Relaxed point defects in Ag2GeTe2Se (Cmc21)

Each is one defect in a periodic cell, named by the atoms that it adds and removes. Nearby atoms may have rearranged, and its site needn't be the most stable one. Unless it was free, the lattice is the bulk crystal's, which may come from another functional.

Sb in place of one Te atom (Ag16Ge8SbSe8Te15, charge +3), loosely relaxed in r2SCAN:
48
Lattice="0 -7.5362 7.061 0 -7.5362 -7.061 13.2563 0 0" pbc="T T T"
Sb 1.747 -6.672 -4.721
Se 6.463 -6.51 -4.623
Se 0.043 -10.214 -4.537
Te 12.132 -6.482 -4.463
Te 4.625 -10.046 -4.338
Te 8.764 -9.896 -4.322
Ag 2.242 -9.07 -3.495
Ag 11.192 -8.979 -3.471
Ge 6.65 -8.69 -3.546
Ge 0.53 -4.573 -3.518
Ag 7.995 -4.794 -3.405
Ag 4.986 -4.782 -3.321
Se 13.208 -12.367 -1.06
Se 13.126 -4.799 -1.057
Se 6.649 -8.651 -1.01
Te 11.097 -8.886 -0.754
Te 2.138 -8.815 -0.798
Te 8.687 -5.132 -0.81
Te 2.139 -1.473 -0.756
Te 8.769 -12.672 -0.728
Te 4.524 -12.565 -0.706
Te 4.389 -5.242 -0.732
Te 11.073 -1.409 -0.707
Ag 2.119 -13.841 -0.361
Ge 6.621 -13.921 -0.077
Ge 0.011 -10.097 -0.131
Ge 6.585 -6.413 -0.056
Ag 11.143 -13.829 0.005
Ag 8.682 -10.028 0.027
Ag 1.811 -6.187 0.015
Ag 11.117 -6.244 0.004
Ag 4.64 -2.565 -0.035
Ge 13.213 -2.631 -0.001
Ag 8.57 -2.488 -0.005
Ag 4.572 -9.904 0.062
Se 13.156 -10.061 2.403
Se 6.657 -6.409 2.493
Te 2.143 -6.103 2.734
Te 11.116 -6.098 2.739
Te 8.752 -9.879 2.758
Te 4.426 -9.829 2.795
Ge 6.609 -8.63 3.449
Ge 0.009 -4.918 3.466
Ag 1.92 -8.705 3.576
Ag 11.173 -8.695 3.633
Ag 4.618 -5.129 3.612
Ag 8.677 -4.988 3.578
Se 6.581 -8.599 5.986

Sb in place of one Te atom (Ag16Ge8SbSe8Te15, atomic moments summing to 0.6 μB), relaxed in r2SCAN:
48
Lattice="0 -7.5362 7.061 0 -7.5362 -7.061 13.2563 0 0" pbc="T T T"
Se 0.023 -10.169 -4.579
Se 6.654 -6.408 -4.59
Sb 2.273 -6.132 -4.4
Te 4.511 -9.859 -4.314
Te 8.77 -9.858 -4.332
Te 11.131 -6.088 -4.271
Ge 0.089 -4.94 -3.671
Ge 6.649 -8.636 -3.596
Ag 11.259 -8.755 -3.526
Ag 2.052 -8.737 -3.529
Ag 4.606 -5.006 -3.517
Ag 8.654 -4.937 -3.537
Se 13.239 -4.875 -1.076
Se 0.01 -12.432 -1.029
Se 6.624 -8.654 -1.043
Se 6.62 -1.129 -1.043
Te 4.467 -12.753 -0.754
Te 8.755 -12.752 -0.831
Te 2.129 -8.956 -0.79
Te 11.124 -8.967 -0.774
Te 4.487 -5.205 -0.77
Te 8.754 -5.213 -0.797
Te 2.128 -1.467 -0.846
Te 11.129 -1.398 -0.757
Ge 6.628 -13.959 -0.083
Ge 6.621 -6.415 -0.052
Ge 13.248 -2.667 -0.081
Ag 1.978 -13.914 0.016
Ag 11.225 -13.813 0.047
Ge 13.249 -10.19 -0.049
Ag 4.614 -10.086 0.008
Ag 8.655 -10.103 -0.03
Ag 1.984 -6.293 -0.018
Ag 11.248 -6.3 -0.02
Ag 4.59 -2.55 0.007
Ag 8.672 -2.555 -0.022
Se 13.244 -10.191 2.468
Se 6.593 -6.398 2.499
Te 8.745 -9.834 2.714
Te 2.111 -6.075 2.729
Te 11.138 -6.12 2.735
Te 4.474 -9.888 2.76
Ag 1.997 -8.735 3.468
Ge 6.609 -8.644 3.465
Ag 4.562 -4.984 3.548
Ag 8.678 -4.99 3.475
Ge 13.236 -4.86 3.481
Ag 11.224 -8.771 3.559

Sb in place of one Te atom (Ag16Ge8SbSe8Te15, charge +2, atomic moments summing to 0.6 μB), loosely relaxed in r2SCAN:
48
Lattice="0 -7.5362 7.061 0 -7.5362 -7.061 13.2563 0 0" pbc="T T T"
Sb 1.759 -6.59 -4.705
Se 6.441 -6.511 -4.628
Se 0.041 -10.215 -4.535
Te 12.116 -6.415 -4.44
Te 4.604 -10.029 -4.343
Te 8.779 -9.871 -4.313
Ge 6.644 -8.697 -3.561
Ag 2.213 -9.007 -3.508
Ag 11.223 -8.921 -3.472
Ge 0.535 -4.557 -3.473
Ag 7.985 -4.804 -3.412
Ag 4.967 -4.773 -3.325
Se 13.22 -12.385 -1.082
Se 6.639 -8.663 -1.023
Se 13.13 -4.811 -1.025
Te 2.123 -8.85 -0.794
Te 8.69 -5.141 -0.817
Te 2.135 -1.462 -0.755
Te 8.771 -12.698 -0.738
Te 4.542 -12.582 -0.737
Te 11.102 -8.911 -0.746
Te 4.403 -5.254 -0.729
Te 11.077 -1.416 -0.702
Ag 2.123 -13.809 -0.332
Ge 6.626 -13.928 -0.084
Ge 0.005 -10.125 -0.118
Ge 6.597 -6.43 -0.065
Ag 11.166 -13.828 0.017
Ag 8.667 -10.045 0.014
Ag 11.121 -6.266 0.003
Ag 1.827 -6.214 0.014
Ag 4.636 -2.576 -0.037
Ge 13.22 -2.627 0.002
Ag 8.573 -2.493 0.012
Ag 4.563 -9.919 0.053
Se 13.147 -10.064 2.418
Se 6.664 -6.421 2.488
Te 2.149 -6.104 2.734
Te 11.117 -6.103 2.74
Te 8.746 -9.886 2.75
Te 4.42 -9.822 2.787
Ge 6.61 -8.644 3.452
Ge 0.008 -4.919 3.454
Ag 1.908 -8.708 3.578
Ag 11.162 -8.707 3.636
Ag 4.634 -5.114 3.582
Ag 8.678 -4.979 3.567
Se 6.585 -8.616 5.99

Sb in place of one Te atom (Ag32Ge16SbSe16Te31, charge -1), relaxed in r2SCAN:
96
Lattice="0 -15.0724 0 -13.2563 -7.5362 0 0 -7.5362 -14.122" pbc="T T T"
Ag -11.276 -28.842 -14.082
Ag -8.65 -25.152 -14.102
Ag -4.582 -25.037 -14.096
Ag -2.046 -21.327 -14.117
Se -6.635 -21.492 -11.666
Se -13.238 -17.777 -11.674
Se -0.022 -17.761 -11.67
Se -6.595 -13.971 -11.654
Te -11.116 -21.274 -11.37
Te -2.14 -21.182 -11.365
Te -8.752 -17.457 -11.369
Te -4.512 -17.485 -11.375
Sb -11.025 -13.825 -11.413
Te -2.12 -13.709 -11.397
Te -8.726 -25.028 -11.348
Te -4.47 -9.914 -11.346
Ge -13.144 -27.623 -10.763
Ge -6.613 -23.747 -10.669
Ge -13.245 -20.024 -10.685
Ge -6.625 -16.218 -10.669
Ag -8.735 -12.628 -10.686
Ag -1.957 -8.774 -10.655
Ag -11.227 -23.969 -10.618
Ag -8.663 -20.128 -10.6
Ag -11.277 -16.379 -10.586
Ag -2.049 -16.367 -10.612
Ag -4.563 -12.582 -10.577
Ag -4.623 -20.133 -10.55
Se -13.209 -19.95 -8.15
Se -6.608 -16.189 -8.127
Se -6.638 -8.654 -8.119
Se -0.004 -4.878 -8.149
Te -2.136 -16.463 -7.855
Te -8.756 -12.736 -7.914
Te -2.115 -8.944 -7.894
Te -11.158 -24.006 -7.85
Te -8.767 -20.23 -7.845
Te -4.503 -20.247 -7.811
Te -11.15 -16.413 -7.846
Te -4.494 -12.684 -7.826
Ge -0.019 -17.736 -7.154
Ge -6.638 -21.475 -7.137
Ge -13.243 -17.699 -7.148
Ag -8.684 -17.545 -7.12
Ge -6.626 -13.929 -7.147
Ag -1.985 -13.786 -7.121
Ag -8.691 -10.078 -7.128
Ag -4.587 -9.988 -7.059
Ag -1.992 -6.287 -7.093
Ag -11.226 -21.343 -7.018
Ag -4.592 -17.563 -7.038
Ag -11.246 -13.723 -7.046
Se -13.254 -17.74 -4.596
Se -6.64 -13.981 -4.593
Se -6.647 -6.432 -4.588
Se -0.018 -2.673 -4.599
Te -2.124 -13.678 -4.356
Te -8.751 -9.909 -4.355
Te -11.151 -21.222 -4.277
Te -4.503 -17.476 -4.291
Te -8.749 -17.436 -4.348
Te -11.126 -13.719 -4.299
Te -4.503 -9.937 -4.306
Te -2.124 -6.141 -4.331
Ag -8.674 -20.089 -3.559
Ag -2.039 -16.329 -3.551
Ge -6.625 -16.219 -3.589
Ag -8.668 -12.563 -3.566
Ag -4.588 -12.625 -3.552
Ge -13.247 -12.454 -3.61
Ge -0.025 -12.424 -3.567
Ag -11.229 -8.841 -3.572
Ag -2.02 -8.812 -3.576
Ge -6.629 -8.681 -3.606
Ag -11.227 -16.396 -3.508
Ag -4.601 -5.082 -3.518
Se -13.243 -12.427 -1.068
Se -6.611 -8.648 -1.064
Se -13.249 -19.953 -1.029
Se -6.638 -16.187 -1.046
Te -8.765 -20.261 -0.802
Te -11.116 -16.469 -0.762
Te -2.106 -16.457 -0.797
Te -8.748 -12.668 -0.802
Te -4.509 -12.688 -0.792
Te -11.127 -8.917 -0.81
Te -2.116 -8.929 -0.815
Te -4.514 -5.124 -0.762
Ge -6.632 -13.921 -0.082
Ge -13.235 -10.17 -0.093
Ge -6.626 -6.391 -0.073
Ge -13.25 -17.69 -0.048
Ag -11.2 -13.775 0.001
Ag -8.664 -10.003 -0.006
Ag -4.579 -10.005 0
Ag -2.043 -6.261 -0.041

Sb in place of one Te atom (Ag32Ge16SbSe16Te31, charge +1, atomic moments summing to 1.2 μB), relaxed in r2SCAN:
96
Lattice="0 -15.0724 0 -13.2563 -7.5362 0 0 -7.5362 -14.122" pbc="T T T"
Ag -4.587 -25.097 -14.109
Ag -2.03 -21.351 -14.105
Ag -4.58 -17.565 -14.12
Se -13.242 -25.297 -11.639
Se -6.626 -21.533 -11.646
Se -13.243 -17.744 -11.635
Se -6.591 -14.001 -11.643
Te -8.771 -24.966 -11.392
Te -11.122 -21.213 -11.382
Te -2.067 -21.213 -11.356
Te -8.72 -17.459 -11.403
Te -4.479 -17.489 -11.367
Sb -10.924 -13.757 -11.394
Te -2.116 -13.688 -11.398
Te -4.5 -9.943 -11.361
Ge -13.139 -27.579 -10.674
Ag -11.26 -23.858 -10.594
Ge -6.621 -23.775 -10.64
Ag -4.575 -20.153 -10.581
Ag -8.64 -20.121 -10.614
Ge -13.253 -19.996 -10.644
Ag -11.182 -16.37 -10.601
Ag -2.006 -16.341 -10.604
Ge -6.593 -16.244 -10.643
Ag -4.573 -12.596 -10.569
Ag -8.58 -12.529 -10.592
Ag -2.02 -8.804 -10.621
Se -13.247 -19.962 -8.112
Se -6.612 -16.213 -8.111
Se -13.243 -12.423 -8.12
Se -6.633 -8.662 -8.105
Te -8.771 -20.247 -7.866
Te -11.125 -16.459 -7.858
Te -2.123 -16.472 -7.854
Te -8.777 -12.72 -7.863
Te -2.14 -8.946 -7.865
Te -11.123 -24.024 -7.845
Te -4.505 -20.252 -7.828
Te -4.505 -12.718 -7.818
Ge -13.255 -25.246 -7.132
Ge -6.64 -21.468 -7.133
Ag -11.232 -21.362 -7.055
Ge -6.634 -13.954 -7.139
Ge -0.006 -10.161 -7.146
Ag -8.664 -10.056 -7.055
Ag -2.014 -6.286 -7.064
Ag -8.632 -17.603 -7.045
Ag -4.573 -17.58 -7.04
Ag -11.254 -13.791 -7.013
Ag -2.015 -13.817 -7.033
Ag -4.605 -10.038 -7.043
Se -6.625 -13.965 -4.604
Se -13.238 -10.187 -4.58
Se -0.006 -10.198 -4.606
Se -6.627 -6.427 -4.589
Te -11.127 -21.227 -4.307
Te -8.757 -17.442 -4.307
Te -4.493 -17.45 -4.296
Te -11.118 -13.69 -4.284
Te -2.116 -13.662 -4.289
Te -8.757 -9.903 -4.308
Te -4.488 -9.916 -4.299
Te -2.116 -6.125 -4.313
Ag -8.676 -20.109 -3.564
Ge -13.238 -19.972 -3.58
Ag -2.02 -16.326 -3.551
Ge -6.624 -16.211 -3.601
Ag -8.644 -12.566 -3.557
Ge -13.244 -12.429 -3.599
Ge -6.617 -8.675 -3.609
Ag -11.242 -16.357 -3.534
Ag -4.599 -12.577 -3.523
Ag -11.222 -8.796 -3.487
Ag -2.017 -8.781 -3.538
Ag -4.587 -5.044 -3.537
Se -6.604 -16.193 -1.061
Se -13.232 -12.409 -1.054
Se -6.611 -8.659 -1.067
Se -13.233 -19.973 -1.013
Te -8.727 -20.229 -0.79
Te -11.13 -16.479 -0.783
Te -2.124 -16.472 -0.79
Te -8.749 -12.731 -0.806
Te -4.497 -12.708 -0.767
Te -2.111 -8.943 -0.784
Te -4.509 -5.162 -0.775
Te -11.114 -8.95 -0.732
Ge -6.618 -13.948 -0.065
Ge -6.614 -6.419 -0.065
Ge -0.011 -2.636 -0.056
Ag -11.147 -21.349 -0.012
Ge -13.247 -17.716 -0.038
Ag -8.642 -17.554 -0.021
Ag -11.22 -13.806 -0.007
Ag -8.614 -10.085 -0.026
Ag -2.019 -6.268 -0.029

One Te vacancy (Ag24Ge12Se12Te23), relaxed in HSE06+D3(BJ):
71
Lattice="13.0199 0 0 0 0 13.8432 -6.5099 -11.1404 -6.9216" pbc="T T T"
Ag 4.48 -10.307 -6.086
Te 6.795 -10.244 -4.463
Se -0.785 -9.932 -4.426
Ag 1.126 -8.482 -3.496
Ge 7.694 -8.091 -3.258
Ag -2.681 -7.867 -2.889
Se 6.106 -8.394 -1.303
Te 2.173 -8.878 -1.011
Te 8.493 -5.324 -0.961
Se 0.017 -4.947 -1.042
Te 2.193 -1.524 -0.721
Te 11.012 -1.492 -0.698
Te -2.238 -9.22 -0.597
Te 4.382 -4.979 -0.608
Ag 4.374 -10.413 -0.238
Ge 0.107 -10.033 -0.058
Ag -2.07 -6.48 -0.135
Ag -5.455 -10.064 0.021
Ge 6.388 -6.387 0.021
Ag 2.048 -6.341 0.035
Ge 0.089 -2.759 -0.016
Ag 4.851 -2.344 0.027
Ag 8.876 -2.978 0.28
Se 0.114 -9.903 2.448
Se 6.664 -6.268 2.45
Se -0.024 -2.724 2.417
Te 4.441 -9.745 2.478
Te -4.449 -9.632 2.531
Te 8.693 -1.379 2.546
Te -2.16 -5.928 2.612
Te 4.482 -2.401 2.738
Te 2.091 -6.329 2.765
Ag 2.054 -1.19 3.227
Ge 0.058 -4.938 3.343
Ag 9.035 -3.971 3.316
Ag -2.017 -8.568 3.412
Ge 6.483 -8.495 3.4
Ag 4.503 -5.09 3.415
Ge 6.369 -0.906 3.534
Ag 10.99 -0.057 3.652
Ag 2.234 -8.889 3.922
Se 6.23 -8.599 5.84
Te 8.604 -5.378 5.805
Te 10.884 -1.848 5.808
Se 0.097 -4.95 5.852
Te 2.047 -1.301 6.018
Se 6.64 -1.147 5.972
Te -2.159 -8.877 6.144
Te 4.466 -4.96 6.146
Te 2.25 -8.984 6.646
Ge 6.481 -6.357 6.8
Ge 0.061 -2.695 6.762
Ag -4.667 -10.008 6.89
Ag 2.167 -6.248 6.853
Ge -0.062 -10.047 7.024
Ag -1.981 -6.254 6.975
Ag 8.518 -2.913 7.004
Ag 4.466 -2.311 6.961
Se 6.164 -6.581 9.219
Se 0.159 -2.586 9.277
Te 2.111 -6.055 9.609
Te -2.269 -5.575 9.599
Te 8.61 -2.271 9.657
Te 4.381 -2.182 9.672
Ge 0.032 -4.786 10.296
Ag 7.517 -4.657 10.338
Ge 6.511 -0.99 10.332
Ag 11.162 -1.158 10.405
Ag 4.46 -4.793 10.518
Ag 1.953 -0.983 10.481
Se 6.821 -1.05 12.803

Pd in place of one Ag atom (Ag15Ge8PdSe8Te16, charge +1), relaxed in r2SCAN:
48
Lattice="0 -7.5362 7.061 0 -7.5362 -7.061 13.2563 0 0" pbc="T T T"
Se 13.251 -10.128 -4.563
Se 6.594 -6.463 -4.584
Te 2.096 -6.131 -4.493
Te 4.503 -9.933 -4.311
Te 8.774 -9.897 -4.308
Te 11.12 -6.067 -4.282
Ag 2.065 -8.737 -3.552
Ge 6.635 -8.695 -3.593
Ag 4.561 -5.036 -3.565
Ag 8.607 -5.001 -3.565
Ge 0.014 -4.848 -3.611
Ag 11.228 -8.731 -3.501
Se 0.089 -4.751 -1.064
Se 6.645 -1.174 -1.075
Se 0.151 -12.435 -0.961
Se 6.581 -8.712 -1.043
Te 4.374 -12.866 -0.804
Te 8.706 -12.738 -0.803
Te 2.142 -8.979 -0.816
Te 4.462 -5.255 -0.817
Te 8.755 -5.258 -0.817
Te 11.127 -1.363 -0.754
Te 11.153 -8.899 -0.744
Te 2.272 -1.28 -0.745
Ge 6.605 -14.02 -0.079
Ge 6.618 -6.463 -0.078
Ag 1.975 -6.343 -0.068
Pd 2.045 -13.848 -0.045
Ag 11.267 -13.773 0.019
Ge -0.001 -10.166 -0.03
Ag 4.54 -10.172 0.004
Ag 8.689 -10.061 -0.031
Ag 11.323 -6.201 0.012
Ag 4.644 -2.625 0.001
Ag 8.676 -2.604 0.004
Ge 0.036 -2.52 -0.039
Se 0.035 -10.13 2.51
Se 6.585 -6.448 2.483
Te 8.761 -9.883 2.724
Te 2.097 -6.039 2.669
Te 4.442 -9.895 2.756
Te 11.134 -6.087 2.765
Ge 6.617 -8.695 3.436
Ag 4.561 -5.032 3.546
Ag 8.635 -5.035 3.504
Ge 13.244 -4.824 3.508
Ag 11.228 -8.754 3.555
Ag 2.024 -8.632 3.582

Pd in place of one Ag atom (Ag31Ge16PdSe16Te32, charge -1), relaxed in r2SCAN:
96
Lattice="0 -15.0724 0 -13.2563 -7.5362 0 0 -7.5362 -14.122" pbc="T T T"
Pd -11.165 -28.66 -14.106
Ag -8.659 -25.133 -14.118
Ag -4.611 -25.111 -14.118
Ag -11.232 -21.364 -14.11
Ag -2.054 -21.35 -14.118
Ag -4.585 -17.555 -14.096
Se -13.233 -25.287 -11.652
Se -6.626 -21.497 -11.638
Se -13.228 -17.704 -11.626
Se -6.628 -13.969 -11.644
Te -11.09 -13.701 -11.488
Te -8.738 -24.988 -11.358
Te -11.132 -21.221 -11.357
Te -2.12 -21.185 -11.354
Te -8.715 -17.455 -11.392
Te -2.106 -13.671 -11.384
Te -4.491 -9.923 -11.365
Te -4.47 -17.442 -11.348
Ge -13.202 -27.54 -10.655
Ge -6.606 -16.209 -10.651
Ag -11.215 -23.891 -10.574
Ge -6.612 -23.747 -10.649
Ag -8.659 -20.11 -10.592
Ag -4.601 -20.105 -10.573
Ge -13.249 -19.945 -10.649
Ag -11.165 -16.328 -10.595
Ag -1.976 -16.332 -10.588
Ag -8.68 -12.587 -10.598
Ag -4.585 -12.595 -10.591
Ag -2.016 -8.785 -10.628
Se -13.251 -19.938 -8.112
Se -6.626 -16.193 -8.1
Se -13.241 -12.415 -8.077
Se -6.626 -8.652 -8.101
Te -2.144 -8.93 -7.866
Te -11.143 -23.998 -7.815
Te -8.759 -20.235 -7.836
Te -4.508 -20.232 -7.822
Te -2.12 -16.479 -7.832
Te -11.134 -16.441 -7.844
Te -8.753 -12.691 -7.845
Te -4.506 -12.703 -7.833
Ge -13.253 -25.252 -7.08
Ge -6.629 -21.47 -7.114
Ag -8.676 -17.569 -7.05
Ge -6.631 -13.936 -7.128
Ag -2.025 -13.81 -7.072
Ge -0.006 -10.137 -7.142
Ag -2.026 -6.274 -7.074
Ag -11.236 -21.325 -7.03
Ag -4.589 -17.562 -7.033
Ag -11.213 -13.779 -7.034
Ag -8.674 -10.029 -7.045
Ag -4.598 -10.034 -7.041
Se -13.25 -17.722 -4.616
Se -6.645 -13.956 -4.575
Se -6.63 -6.418 -4.562
Se -13.233 -10.186 -4.53
Te -11.157 -21.226 -4.285
Te -8.748 -17.446 -4.296
Te -4.495 -17.448 -4.285
Te -11.114 -13.689 -4.293
Te -2.116 -13.65 -4.313
Te -8.754 -9.886 -4.292
Te -4.497 -9.917 -4.297
Te -2.13 -6.12 -4.32
Ge -6.625 -16.202 -3.585
Ge -13.247 -12.454 -3.587
Ag -2.012 -8.785 -3.572
Ge -6.615 -8.668 -3.572
Ag -8.689 -20.114 -3.524
Ag -11.231 -16.352 -3.529
Ag -2.026 -16.306 -3.522
Ag -4.59 -12.586 -3.528
Ag -8.658 -12.544 -3.512
Ge -0.003 -12.4 -3.511
Ag -4.596 -5.036 -3.496
Ag -11.206 -8.805 -3.411
Se -13.224 -12.421 -1.081
Se -6.639 -16.181 -1.043
Se -6.624 -8.674 -1.036
Se -13.168 -20.053 -0.934
Te -8.809 -20.27 -0.763
Te -11.139 -16.496 -0.774
Te -2.142 -16.479 -0.769
Te -8.781 -12.671 -0.76
Te -4.52 -12.688 -0.769
Te -2.127 -8.968 -0.815
Te -11.165 -8.668 -0.658
Te -4.486 -5.19 -0.747
Ge -6.646 -13.915 -0.068
Ge -0.001 -10.219 -0.062
Ge -13.215 -10.126 -0.082
Ag -8.778 -9.978 -0.055
Ge -6.637 -6.404 -0.076
Ag -1.975 -6.31 -0.027

Pd in place of one Ag atom (Ag31Ge16PdSe16Te32, atomic moments summing to 0.7 μB), relaxed in r2SCAN:
96
Lattice="0 -15.0724 0 -13.2563 -7.5362 0 0 -7.5362 -14.122" pbc="T T T"
Pd -11.117 -28.773 -14.09
Ag -4.59 -25.065 -14.114
Ag -11.23 -21.323 -14.098
Ag -4.532 -17.549 -14.11
Se -13.228 -25.291 -11.653
Se -6.624 -21.531 -11.646
Se -13.247 -17.705 -11.604
Se -6.623 -13.975 -11.65
Te -11.129 -13.751 -11.481
Te -8.751 -25.002 -11.407
Te -11.116 -21.2 -11.355
Te -2.135 -21.185 -11.388
Te -8.722 -17.457 -11.386
Te -4.466 -17.449 -11.352
Te -2.1 -13.677 -11.405
Te -4.481 -9.935 -11.359
Ge -13.235 -27.548 -10.666
Ge -6.617 -23.785 -10.659
Ge -6.603 -16.219 -10.654
Ag -11.208 -23.871 -10.61
Ag -8.619 -20.105 -10.599
Ag -4.616 -20.107 -10.572
Ge -13.25 -19.963 -10.645
Ag -11.178 -16.368 -10.55
Ag -1.975 -16.327 -10.594
Ag -8.684 -12.596 -10.624
Ag -4.571 -12.606 -10.601
Ag -2.017 -8.757 -10.596
Se -13.25 -19.938 -8.116
Se -6.615 -16.195 -8.113
Se -13.234 -12.408 -8.11
Se -6.628 -8.666 -8.118
Te -11.121 -23.994 -7.85
Te -8.765 -12.695 -7.866
Te -8.753 -20.242 -7.848
Te -4.497 -20.233 -7.82
Te -11.115 -16.452 -7.805
Te -2.116 -16.462 -7.841
Te -4.506 -12.705 -7.842
Te -2.13 -8.914 -7.842
Ge -13.24 -25.227 -7.122
Ge -6.624 -21.475 -7.132
Ag -11.231 -21.328 -7.058
Ge -6.635 -13.935 -7.141
Ag -2.016 -13.798 -7.06
Ge 0.001 -10.142 -7.131
Ag -8.637 -17.59 -7.046
Ag -4.581 -17.559 -7.029
Ag -11.224 -13.777 -7.032
Ag -8.665 -10.038 -7.038
Ag -4.594 -10.034 -7.049
Ag -2.006 -6.256 -7.046
Se -13.247 -17.714 -4.599
Se -6.636 -13.953 -4.592
Se -13.217 -10.154 -4.559
Se -6.617 -6.421 -4.583
Te -11.14 -21.191 -4.318
Te -8.74 -17.419 -4.3
Te -4.476 -17.439 -4.28
Te -11.116 -13.668 -4.29
Te -2.108 -13.636 -4.309
Te -8.764 -9.873 -4.282
Te -4.49 -9.912 -4.302
Te -2.104 -6.093 -4.296
Ag -8.666 -20.085 -3.585
Ge -6.606 -16.194 -3.583
Ge -13.227 -12.398 -3.585
Ag -2.008 -8.775 -3.562
Ge -6.609 -8.664 -3.584
Ge -13.246 -19.937 -3.535
Ag -11.229 -16.342 -3.521
Ag -2.006 -16.291 -3.532
Ag -4.591 -12.586 -3.533
Ag -8.65 -12.542 -3.541
Ag -4.591 -5.038 -3.504
Ag -11.215 -8.746 -3.433
Se -13.17 -12.318 -1.058
Se -13.106 -19.998 -0.974
Se -6.651 -16.188 -1.044
Se -6.591 -8.665 -1.044
Te -8.802 -20.32 -0.839
Te -11.132 -16.449 -0.772
Te -2.118 -16.426 -0.772
Te -8.761 -12.69 -0.785
Te -4.5 -12.693 -0.774
Te -2.094 -8.908 -0.801
Te -11.079 -8.71 -0.681
Te -4.495 -5.155 -0.749
Ge -13.243 -17.714 -0.06
Ge -6.626 -13.923 -0.063
Ge -6.621 -6.409 -0.072
Ag -8.703 -17.643 -0.048
Ag -1.974 -13.749 -0.026
Ge -13.216 -10.059 -0.035
Ag -8.684 -10.021 -0.032
Ag -1.945 -6.218 -0.045

One Se vacancy (Ag24Ge12Se11Te24), relaxed in HSE06+D3(BJ):
71
Lattice="13.0199 0 0 0 0 13.8432 -6.5099 -11.1404 -6.9216" pbc="T T T"
Se -0.297 -10.031 -4.536
Te -4.283 -9.29 -4.258
Te 4.578 -10.051 -4.175
Ag 2.008 -9.077 -3.661
Ge 6.499 -8.586 -3.184
Ag -2.454 -7.557 -3.017
Te 10.856 -1.836 -1.062
Se 0.371 -4.832 -1.043
Te 2.184 -8.949 -0.899
Te 8.65 -5.378 -0.787
Te -2.185 -9.001 -0.685
Te 4.639 -5.17 -0.638
Ag 4.217 -10.618 -0.151
Ag -1.728 -6.303 -0.169
Ge 0.043 -10.059 -0.118
Ag 7.006 -9.266 -0.076
Ag 8.271 -2.752 -0.051
Ge 0.042 -2.623 -0.073
Ag 4.298 -2.494 0.015
Ge 6.6 -6.693 0.106
Ag 2.308 -6.399 0.08
Te -4.345 -9.225 2.344
Se -0.059 -9.991 2.385
Se 0.416 -2.557 2.364
Te 4.68 -9.788 2.461
Se 6.428 -6.113 2.578
Te -2.139 -5.601 2.558
Te 8.628 -2.231 2.621
Te 2.02 -6.35 2.782
Te 4.32 -2.387 2.763
Ge 0.112 -4.767 3.339
Ge 6.457 -1.125 3.327
Ag -1.902 -8.207 3.419
Ag 2.194 -9.104 3.455
Ge 6.562 -8.325 3.451
Ag 4.261 -5.018 3.575
Ag 11.316 -1.471 3.638
Ag 2.325 -0.699 3.572
Ag 8.398 -4.711 3.788
Se 0.719 -4.585 5.739
Se 6.432 -1.167 5.847
Se 6.152 -8.528 5.864
Te -2.007 -8.604 6.132
Te 2.203 -9.078 6.173
Te 10.697 -2.114 6.215
Te 1.7 -0.629 6.231
Te 4.37 -4.883 6.292
Te 8.693 -5.508 6.38
Ge -0.033 -10.088 6.848
Ag -4.609 -9.537 6.878
Ge 6.379 -6.323 6.933
Ge 0.07 -2.524 6.876
Ag 4.103 -2.047 6.872
Ag 4.475 -10.498 6.979
Ag -0.928 -6.221 7.043
Ag 2.282 -6.516 7.082
Ag 7.975 -2.932 7.126
Se 0.743 -2.65 9.256
Se 6.033 -6.507 9.361
Te -2.139 -5.292 9.364
Te 4.2 -2.171 9.615
Te 8.557 -2.317 9.746
Te 2.096 -6.29 9.788
Ge 0.14 -4.776 10.321
Ge 6.409 -1.1 10.258
Ag 12.022 -1.039 10.404
Ag 7.645 -4.812 10.542
Ag 4.318 -4.741 10.527
Ag 2.152 -0.469 10.501
Se 6.361 -1.151 12.776
Te 2.026 -1.11 13.148

Ga in place of one Ge atom (Ag16GaGe7Se8Te16, charge +1), loosely relaxed in r2SCAN:
48
Lattice="0 -7.5362 7.061 0 -7.5362 -7.061 13.2563 0 0" pbc="T T T"
Se 6.666 -6.508 -4.643
Se 13.23 -10.189 -4.532
Te 8.737 -9.924 -4.351
Te 1.445 -6.357 -4.44
Te 11.767 -6.334 -4.418
Te 4.511 -9.943 -4.344
Ge 6.619 -8.718 -3.604
Ag 2.089 -8.911 -3.524
Ag 11.146 -8.893 -3.476
Ag 5.121 -4.82 -3.381
Ag 8.181 -4.755 -3.423
Ga 13.252 -4.451 -3.341
Se 0.002 -12.411 -1.064
Se 6.611 -8.697 -1.064
Se 13.252 -4.823 -0.937
Te 4.504 -12.695 -0.757
Te 8.741 -12.715 -0.801
Te 2.131 -8.962 -0.787
Te 4.483 -5.213 -0.779
Te 8.769 -5.245 -0.83
Te 2.142 -1.439 -0.786
Te 11.117 -8.921 -0.743
Te 11.104 -1.419 -0.709
Ge 6.622 -13.96 -0.102
Ag 2.096 -13.833 -0.054
Ge 13.245 -10.167 -0.073
Ag 8.665 -10.064 -0.05
Ge 6.622 -6.467 -0.106
Ag 11.161 -13.784 -0.04
Ag 4.575 -10.045 0.005
Ag 2.009 -6.336 -0.009
Ag 11.246 -6.278 0.042
Ge -0.001 -2.604 0.009
Ag 8.627 -2.586 -0.04
Ag 4.623 -2.537 -0.033
Se 0.023 -9.97 2.462
Se 6.633 -6.434 2.453
Te 4.492 -9.872 2.746
Te 8.804 -9.831 2.691
Te 2.155 -6.033 2.717
Te 11.114 -6.11 2.775
Ge 6.644 -8.656 3.438
Ag 2.083 -8.646 3.55
Ag 8.641 -5.022 3.513
Ge 13.25 -4.898 3.47
Ag 11.229 -8.731 3.631
Ag 4.654 -5.038 3.561
Se 6.633 -8.658 5.98
